Relaxed crystal structures

LiMgBN2 (I-4m2), relaxed in r2SCAN+rVV10:
{"group": "I-4m2", "cell": {"a": 3.758, "c": 8.86}, "sites": [["Li", "2d", 0, 0.5, 0.75], ["Mg", "2c", 0, 0.5, 0.25], ["B", "2a", 0, 0, 0], ["N", "4e", 0, 0, 0.1509]]}
